Relaxed structures: Fm-3m LiCl(100) on P-3m1 AgScSe2(10-14)

9 cells of LiCl(100) on 2 of AgScSe2(10-14), with [01-3] along [1-210]; the film is strained by +4.5% and −4.2% in the plane and −0.1% along its normal. The learned potential PET-MAD placed the film on the substrate, for up to three pairs of terminations. DFT then relaxed up to 6 Å on each side of the interface, with the rest of the substrate held and the rest of the film rigid, and the same atoms of each slab alone.

The interface (30 Ag, 72 Cl, 72 Li, 30 Sc and 60 Se atoms), relaxed in r2SCAN+rVV10:
264
Lattice="-7.7702 0 0 -3.8851 -14.9856 0 0 0 56" pbc="T T F"
Se -5.826 -3.382 6.866
Se -1.941 -3.382 6.866
Sc -7.77 -4.844 7.895
Sc -3.885 -4.844 7.895
Ag -7.764 -12.569 7.969
Ag -3.879 -12.569 7.969
Se -7.77 -0.171 8.217
Se -3.885 -0.171 8.217
Se -5.829 -6.695 8.468
Se -1.944 -6.695 8.468
Sc -5.828 -1.857 9.001
Sc -1.943 -1.857 9.001
Ag -9.716 -9.147 9.334
Ag -5.831 -9.147 9.334
Se -9.71 -11.924 9.652
Se -5.825 -11.924 9.652
Se -7.768 -3.451 10.117
Se -3.884 -3.451 10.117
Sc -7.773 -13.855 10.617
Sc -3.888 -13.855 10.617
Ag -7.776 -6.342 10.556
Ag -3.891 -6.342 10.556
Se -7.771 -9.106 11.307
Se -3.886 -9.106 11.307
Se -5.828 -0.443 11.473
Se -1.943 -0.443 11.473
Ag -5.827 -3.279 12.137
Ag -1.942 -3.279 12.137
Sc -9.714 -10.752 12.163
Sc -5.829 -10.752 12.163
Se -5.828 -6.055 12.7
Se -1.942 -6.055 12.7
Se -7.77 -12.444 12.996
Se -3.885 -12.444 12.996
Sc -7.77 -7.738 13.588
Sc -3.885 -7.738 13.588
Ag -7.77 -0.246 13.588
Ag -3.885 -0.246 13.588
Se -7.77 -3.033 14.18
Se -3.885 -3.033 14.18
Se -9.713 -9.422 14.476
Se -5.828 -9.422 14.476
Ag -9.713 -12.21 15.068
Ag -5.828 -12.21 15.068
Sc -5.828 -4.717 15.068
Sc -1.942 -4.717 15.068
Se -5.828 -0.011 15.66
Se -1.942 -0.011 15.66
Se -7.77 -6.4 15.956
Se -3.885 -6.4 15.956
Ag -7.77 -9.188 16.548
Ag -3.885 -9.188 16.548
Sc -7.77 -1.695 16.548
Sc -3.885 -1.695 16.548
Se -7.77 -11.975 17.14
Se -3.885 -11.975 17.14
Se -5.828 -3.379 17.436
Se -1.943 -3.379 17.436
Sc -9.713 -13.659 18.028
Sc -5.828 -13.659 18.028
Ag -5.828 -6.166 18.028
Ag -1.942 -6.166 18.028
Se -9.713 -8.954 18.62
Se -5.828 -8.954 18.62
Se -7.77 -0.357 18.915
Se -3.885 -0.357 18.915
Sc -7.77 -10.637 19.507
Sc -3.885 -10.637 19.507
Ag -7.77 -3.144 19.507
Ag -3.885 -3.144 19.507
Se -7.77 -5.932 20.099
Se -3.885 -5.932 20.099
Se -9.713 -12.321 20.395
Se -5.828 -12.321 20.395
Sc -9.713 -7.616 20.987
Sc -5.828 -7.616 20.987
Ag -5.828 -0.123 20.987
Ag -1.942 -0.123 20.987
Se -5.828 -2.91 21.579
Se -1.942 -2.91 21.579
Se -7.77 -9.299 21.875
Se -3.885 -9.299 21.875
Ag -7.77 -12.087 22.467
Ag -3.885 -12.087 22.467
Sc -7.77 -4.594 22.467
Sc -3.885 -4.594 22.467
Se -7.77 -14.874 23.059
Se -3.885 -14.874 23.059
Se -5.828 -6.277 23.355
Se -1.942 -6.277 23.355
Ag -9.721 -9.055 23.916
Ag -5.83 -9.051 23.914
Sc -5.822 -1.584 23.916
Sc -1.946 -1.587 23.911
Se -9.717 -11.957 24.516
Se -5.833 -11.963 24.519
Se -7.767 -3.236 24.786
Se -3.884 -3.241 24.781
Sc -3.89 -13.563 25.461
Sc -7.775 -13.545 25.477
Ag -7.799 -5.973 25.512
Ag -3.858 -5.999 25.516
Se -7.774 -8.805 25.883
Se -3.901 -8.831 25.892
Se -1.95 -0.385 26.408
Se -5.819 -0.377 26.451
Sc -9.712 -10.497 26.809
Sc -5.854 -10.509 26.814
Ag -5.814 -3.097 26.832
Ag -1.948 -3.142 26.81
Se -5.79 -5.591 27.57
Se -1.939 -5.61 27.627
Se -3.901 -12.164 27.756
Se -7.789 -12.12 27.784
Sc -7.735 -7.364 28.223
Sc -3.897 -7.42 28.244
Ag -7.733 -14.765 28.273
Ag -3.91 -14.807 28.282
Se -5.843 -9.072 28.972
Se -9.716 -9.034 28.959
Li -3.614 -10.931 30.063
Cl -0.298 -0.868 30.609
Cl -7.402 -14.743 30.823
Cl -7.41 -6.461 30.764
Li -7.931 -11.892 30.858
Cl -3.917 -7.116 30.951
Cl -10.196 -12.845 31.22
Cl -2.014 -4.064 31.205
Li -7.459 -4.027 31.182
Cl -5.337 -2.899 31.151
Li -4.16 -4.884 31.339
Li -2.571 -1.845 31.327
Li -5.797 -0.358 31.341
Li -4.741 -13.656 31.41
Cl -5.575 -11.494 31.362
Li -6.338 -8.683 31.426
Li -9.395 -7.64 31.352
Cl -8.421 -9.728 31.756
Li -10.259 -12.704 33.722
Li -2.078 -4.503 33.725
Li -5.153 -2.855 33.735
Cl -4.879 -13.814 33.825
Li -5.538 -11.242 33.794
Cl -6.093 -8.543 33.847
Cl -9.256 -6.981 33.822
Cl -4.481 -5.265 33.808
Cl -7.507 -3.713 33.812
Cl -2.72 -1.926 33.799
Cl -5.781 -0.424 33.782
Cl -3.226 -10.356 33.942
Li -7.29 -14.502 33.982
Cl -7.893 -12.158 33.968
Li -8.642 -9.722 34.007
Li -3.787 -7.869 33.956
Li -6.871 -6.216 33.969
Li -0.348 -1.219 34.016
Cl -7.271 -14.522 36.409
Li -4.897 -13.689 36.409
Cl -10.293 -12.857 36.409
Li -7.919 -12.024 36.409
Cl -5.545 -11.192 36.409
Li -3.171 -10.359 36.409
Cl -8.566 -9.527 36.409
Li -6.192 -8.694 36.409
Cl -3.818 -7.861 36.409
Li -9.214 -7.029 36.409
Cl -6.84 -6.196 36.409
Li -4.466 -5.364 36.409
Cl -2.091 -4.531 36.409
Li -7.487 -3.699 36.409
Cl -5.113 -2.866 36.409
Li -2.739 -2.034 36.409
Cl -0.365 -1.201 36.409
Li -5.761 -0.369 36.409
Li -7.271 -14.522 38.948
Cl -4.897 -13.689 38.948
Li -10.293 -12.857 38.948
Cl -7.919 -12.024 38.948
Li -5.545 -11.192 38.948
Cl -3.171 -10.359 38.948
Li -8.566 -9.527 38.948
Cl -6.192 -8.694 38.948
Li -3.818 -7.861 38.948
Cl -9.214 -7.029 38.948
Li -6.84 -6.196 38.948
Cl -4.466 -5.364 38.948
Li -2.091 -4.531 38.948
Cl -7.487 -3.699 38.948
Li -5.113 -2.866 38.948
Cl -2.739 -2.034 38.948
Li -0.365 -1.201 38.948
Cl -5.761 -0.369 38.948
Cl -7.271 -14.522 41.488
Li -4.897 -13.689 41.488
Cl -10.293 -12.857 41.488
Li -7.919 -12.024 41.488
Cl -5.545 -11.192 41.488
Li -3.171 -10.359 41.488
Cl -8.566 -9.527 41.488
Li -6.192 -8.694 41.488
Cl -3.818 -7.861 41.488
Li -9.214 -7.029 41.488
Cl -6.84 -6.196 41.488
Li -4.466 -5.364 41.488
Cl -2.091 -4.531 41.488
Li -7.487 -3.699 41.488
Cl -5.113 -2.866 41.488
Li -2.739 -2.034 41.488
Cl -0.365 -1.201 41.488
Li -5.761 -0.369 41.488
Li -7.271 -14.522 44.028
Cl -4.897 -13.689 44.028
Li -10.293 -12.857 44.028
Cl -7.919 -12.024 44.028
Li -5.545 -11.192 44.028
Cl -3.171 -10.359 44.028
Li -8.566 -9.527 44.028
Cl -6.192 -8.694 44.028
Li -3.818 -7.861 44.028
Cl -9.214 -7.029 44.028
Li -6.84 -6.196 44.028
Cl -4.466 -5.364 44.028
Li -2.091 -4.531 44.028
Cl -7.487 -3.699 44.028
Li -5.113 -2.866 44.028
Cl -2.739 -2.034 44.028
Li -0.365 -1.201 44.028
Cl -5.761 -0.369 44.028
Cl -7.272 -14.522 46.539
Cl -10.294 -12.857 46.539
Cl -5.545 -11.192 46.539
Cl -8.567 -9.527 46.539
Cl -3.818 -7.862 46.539
Cl -6.84 -6.197 46.539
Cl -2.092 -4.532 46.539
Cl -5.114 -2.867 46.539
Cl -0.365 -1.202 46.539
Li -4.89 -13.68 46.605
Li -7.911 -12.015 46.605
Li -3.163 -10.35 46.605
Li -6.185 -8.685 46.605
Li -9.207 -7.02 46.605
Li -4.458 -5.355 46.605
Li -7.48 -3.69 46.605
Li -2.731 -2.025 46.605
Li -5.753 -0.36 46.605
Li -7.269 -14.515 48.963
Li -10.291 -12.85 48.963
Li -5.542 -11.185 48.963
Li -8.564 -9.52 48.963
Li -3.816 -7.855 48.963
Li -6.838 -6.189 48.963
Li -2.089 -4.524 48.963
Li -5.111 -2.859 48.963
Li -0.362 -1.194 48.963
Cl -4.895 -13.688 49.138
Cl -7.917 -12.023 49.138
Cl -3.169 -10.358 49.138
Cl -6.19 -8.693 49.138
Cl -9.212 -7.028 49.138
Cl -4.464 -5.363 49.138
Cl -7.485 -3.698 49.138
Cl -2.737 -2.032 49.138
Cl -5.759 -0.367 49.138

The strained slab of Fm-3m LiCl(100) alone (72 Cl and 72 Li atoms), relaxed in r2SCAN+rVV10:
144
Lattice="-7.7702 0 0 -3.8851 -14.9856 0 0 0 32" pbc="T T F"
Cl -7.281 -14.553 7.089
Cl -10.31 -12.895 7.086
Cl -5.558 -11.223 7.085
Cl -8.581 -9.558 7.076
Cl -3.831 -7.891 7.086
Cl -6.848 -6.234 7.079
Cl -2.101 -4.571 7.08
Cl -5.123 -2.902 7.08
Cl -0.375 -1.241 7.086
Li -4.909 -13.727 7.267
Li -7.933 -12.062 7.267
Li -3.182 -10.389 7.268
Li -6.203 -8.731 7.268
Li -9.214 -7.061 7.267
Li -4.469 -5.424 7.265
Li -7.49 -3.736 7.263
Li -2.746 -2.084 7.268
Li -5.773 -0.408 7.268
Li -7.285 -14.553 9.607
Li -10.303 -12.897 9.607
Li -5.553 -11.233 9.607
Li -8.578 -9.559 9.61
Li -3.831 -7.898 9.608
Li -6.851 -6.231 9.602
Li -2.101 -4.566 9.608
Li -5.121 -2.904 9.602
Li -0.374 -1.243 9.605
Cl -4.908 -13.723 9.682
Cl -7.932 -12.058 9.684
Cl -3.184 -10.389 9.683
Cl -6.204 -8.727 9.682
Cl -9.223 -7.064 9.683
Cl -4.478 -5.398 9.678
Cl -7.496 -3.733 9.68
Cl -2.749 -2.075 9.684
Cl -5.77 -0.405 9.682
Cl -7.282 -14.557 12.194
Li -4.908 -13.725 12.194
Cl -10.304 -12.892 12.194
Li -7.93 -12.06 12.194
Cl -5.555 -11.227 12.194
Li -3.181 -10.395 12.194
Cl -8.577 -9.562 12.194
Li -6.203 -8.73 12.194
Cl -3.829 -7.897 12.194
Li -9.225 -7.065 12.194
Cl -6.85 -6.232 12.194
Li -4.476 -5.4 12.194
Cl -2.102 -4.567 12.194
Li -7.498 -3.735 12.194
Cl -5.124 -2.902 12.194
Li -2.749 -2.069 12.194
Cl -0.375 -1.237 12.194
Li -5.771 -0.404 12.194
Li -7.282 -14.557 14.734
Cl -4.908 -13.725 14.734
Li -10.304 -12.892 14.734
Cl -7.93 -12.06 14.734
Li -5.555 -11.227 14.734
Cl -3.181 -10.395 14.734
Li -8.577 -9.562 14.734
Cl -6.203 -8.73 14.734
Li -3.829 -7.897 14.734
Cl -9.225 -7.065 14.734
Li -6.85 -6.232 14.734
Cl -4.476 -5.4 14.734
Li -2.102 -4.567 14.734
Cl -7.498 -3.735 14.734
Li -5.124 -2.902 14.734
Cl -2.749 -2.069 14.734
Li -0.375 -1.237 14.734
Cl -5.771 -0.404 14.734
Cl -7.282 -14.557 17.273
Li -4.908 -13.725 17.273
Cl -10.304 -12.892 17.273
Li -7.93 -12.06 17.273
Cl -5.555 -11.227 17.273
Li -3.181 -10.395 17.273
Cl -8.577 -9.562 17.273
Li -6.203 -8.73 17.273
Cl -3.829 -7.897 17.273
Li -9.225 -7.065 17.273
Cl -6.85 -6.232 17.273
Li -4.476 -5.4 17.273
Cl -2.102 -4.567 17.273
Li -7.498 -3.735 17.273
Cl -5.124 -2.902 17.273
Li -2.749 -2.069 17.273
Cl -0.375 -1.237 17.273
Li -5.771 -0.404 17.273
Li -7.282 -14.557 19.813
Cl -4.908 -13.725 19.813
Li -10.304 -12.892 19.813
Cl -7.93 -12.06 19.813
Li -5.555 -11.227 19.813
Cl -3.181 -10.395 19.813
Li -8.577 -9.562 19.813
Cl -6.203 -8.73 19.813
Li -3.829 -7.897 19.813
Cl -9.225 -7.065 19.813
Li -6.85 -6.232 19.813
Cl -4.476 -5.4 19.813
Li -2.102 -4.567 19.813
Cl -7.498 -3.735 19.813
Li -5.124 -2.902 19.813
Cl -2.749 -2.069 19.813
Li -0.375 -1.237 19.813
Cl -5.771 -0.404 19.813
Cl -7.282 -14.558 22.324
Cl -10.304 -12.893 22.324
Cl -5.556 -11.228 22.324
Cl -8.577 -9.563 22.324
Cl -3.829 -7.898 22.324
Cl -6.851 -6.233 22.324
Cl -2.102 -4.567 22.324
Cl -5.124 -2.902 22.324
Cl -0.376 -1.237 22.324
Li -4.9 -13.716 22.391
Li -7.922 -12.051 22.391
Li -3.174 -10.386 22.391
Li -6.195 -8.721 22.391
Li -9.217 -7.056 22.391
Li -4.469 -5.39 22.391
Li -7.49 -3.725 22.391
Li -2.742 -2.06 22.391
Li -5.764 -0.395 22.391
Li -7.28 -14.55 24.748
Li -10.302 -12.885 24.748
Li -5.553 -11.22 24.748
Li -8.575 -9.555 24.748
Li -3.826 -7.89 24.748
Li -6.848 -6.225 24.748
Li -2.1 -4.56 24.748
Li -5.121 -2.895 24.748
Li -0.373 -1.23 24.748
Cl -4.906 -13.723 24.924
Cl -7.928 -12.059 24.924
Cl -3.179 -10.393 24.924
Cl -6.201 -8.728 24.924
Cl -9.223 -7.063 24.924
Cl -4.474 -5.398 24.924
Cl -7.496 -3.733 24.924
Cl -2.747 -2.068 24.924
Cl -5.769 -0.403 24.924
